Relaxed structures: I222 Ag2BaSnSe4(010) on R-3m KPrS2(0001)

1 cell of Ag2BaSnSe4(010) on 4 of KPrS2(0001), with [100] along [10-10]; the film is strained by +2.1% and +0.8% in the plane and −1.6% along its normal. The learned potential PET-MAD placed the film on the substrate, for up to three pairs of terminations. DFT then relaxed up to 6 Å on each side of the interface, with the rest of the substrate held and the rest of the film rigid, and the same atoms of each slab alone.

The interface (12 Ag, 6 Ba, 12 K, 12 Pr, 24 S, 24 Se and 6 Sn atoms), relaxed in r2SCAN+rVV10:
96
Lattice="0 7.2872 0 -8.4145 0 0 0 0 60.48" pbc="T T F"
K -6.314 3.674 7.92
K -2.107 3.674 7.92
S -4.21 2.463 9.683
S -0.003 2.463 9.683
S -6.313 6.048 9.749
S -2.106 6.048 9.749
Pr -6.314 1.196 11.242
Pr -2.107 1.196 11.242
Pr -4.213 4.875 11.325
Pr -0.006 4.875 11.325
S -4.209 0.03 12.854
S -0.002 0.03 12.854
S -6.313 3.614 12.859
S -2.105 3.614 12.859
K -4.207 2.429 14.926
K 0 2.429 14.926
K -6.311 6.073 14.926
K -2.104 6.073 14.926
S -6.311 1.214 17.028
S -2.104 1.214 17.028
S -4.207 4.858 17.028
S 0 4.858 17.028
Pr -4.207 0 18.575
Pr 0 0 18.575
Pr -6.311 3.644 18.575
Pr -2.104 3.644 18.575
S -4.207 2.429 20.122
S 0 2.429 20.122
S -6.311 6.073 20.122
S -2.104 6.073 20.122
K -6.311 1.214 22.224
K -2.104 1.214 22.224
K -4.207 4.858 22.224
K 0 4.858 22.224
S -6.311 3.663 24.331
S -2.103 3.66 24.329
S -8.407 7.259 24.341
S -4.213 7.255 24.338
Pr -4.207 2.398 25.854
Pr 0.001 2.402 25.86
Pr -6.312 6.092 25.929
Pr -2.1 6.089 25.926
S -6.304 1.233 27.45
S -2.111 1.218 27.374
S -8.406 4.832 27.453
S -4.214 4.822 27.462
K -2.073 3.559 29.22
K -6.321 3.644 29.251
Se -0.085 1.608 31.039
Se -3.353 6.079 30.951
Sn -1.749 0.188 32.344
Ba -5.928 0.176 32.583
Ag -0.302 3.62 32.602
Ag -3.203 4.112 32.594
Se -3.19 1.823 33.779
Se -0.291 5.887 33.805
Se -7.375 2.321 34.802
Se -4.486 5.361 34.81
Ag -7.436 0.167 36.205
Ag -4.429 0.233 36.203
Ba -1.725 3.836 36.221
Sn -5.933 3.835 36.25
Se -4.465 2.336 37.678
Se -7.391 5.345 37.675
Se -0.258 1.677 38.453
Se -3.187 6.004 38.451
Ba -5.929 0.197 39.91
Sn -1.72 0.195 39.913
Ag -0.209 3.832 39.895
Ag -3.235 3.854 39.901
Se -3.184 1.702 41.353
Se -0.257 5.979 41.356
Se -7.394 2.36 42.129
Se -4.465 5.321 42.131
Ag -7.442 0.211 43.579
Ag -4.416 0.188 43.573
Sn -5.928 3.839 43.591
Ba -1.722 3.841 43.588
Se -4.465 2.336 45.034
Se -7.391 5.345 45.031
Se -0.258 1.677 45.809
Se -3.187 6.004 45.807
Ba -5.929 0.197 47.266
Sn -1.72 0.195 47.269
Ag -0.209 3.832 47.251
Ag -3.235 3.854 47.257
Se -3.186 1.709 48.689
Se -0.261 5.968 48.693
Se -7.375 2.258 49.649
Se -4.49 5.418 49.651
Ba -1.728 3.832 50.836
Ag -7.381 0.022 50.932
Ag -4.482 0.369 50.927
Sn -5.936 3.841 51.111
Se -4.324 2.419 52.444
Se -7.55 5.258 52.447

The strained slab of I222 Ag2BaSnSe4(010) alone (12 Ag, 6 Ba, 24 Se and 6 Sn atoms), relaxed in r2SCAN+rVV10:
48
Lattice="0 7.2872 0 -8.4145 0 0 0 0 34.56" pbc="T T F"
Se -0.106 1.597 6.572
Se -3.338 6.054 6.571
Sn -1.722 0.182 7.899
Ag -0.295 3.633 8.102
Ag -3.154 4.02 8.106
Ba -5.929 0.183 8.195
Se -3.153 1.774 9.357
Se -0.289 5.877 9.356
Se -7.378 2.323 10.348
Se -4.477 5.333 10.35
Ag -7.442 0.158 11.739
Ag -4.414 0.214 11.736
Sn -5.927 3.827 11.795
Ba -1.721 3.827 11.754
Se -4.464 2.323 13.218
Se -7.391 5.333 13.215
Se -0.257 1.665 13.993
Se -3.186 5.991 13.991
Ag -3.234 3.842 15.441
Ag -0.208 3.819 15.435
Ba -5.929 0.184 15.45
Sn -1.72 0.183 15.453
Se -3.183 1.689 16.893
Se -0.256 5.967 16.896
Se -7.394 2.348 17.669
Se -4.464 5.308 17.671
Ag -7.441 0.198 19.119
Ag -4.415 0.176 19.113
Sn -5.927 3.826 19.131
Ba -1.721 3.828 19.128
Se -4.464 2.323 20.574
Se -7.391 5.333 20.572
Se -0.257 1.665 21.349
Se -3.186 5.991 21.348
Ba -5.929 0.184 22.806
Sn -1.72 0.183 22.809
Ag -3.234 3.842 22.797
Ag -0.208 3.819 22.791
Se -3.185 1.697 24.229
Se -0.261 5.955 24.233
Se -7.374 2.246 25.189
Se -4.49 5.405 25.191
Ba -1.727 3.819 26.376
Ag -7.38 0.009 26.472
Ag -4.481 0.356 26.467
Sn -5.936 3.828 26.651
Se -4.323 2.407 27.984
Se -7.549 5.245 27.987
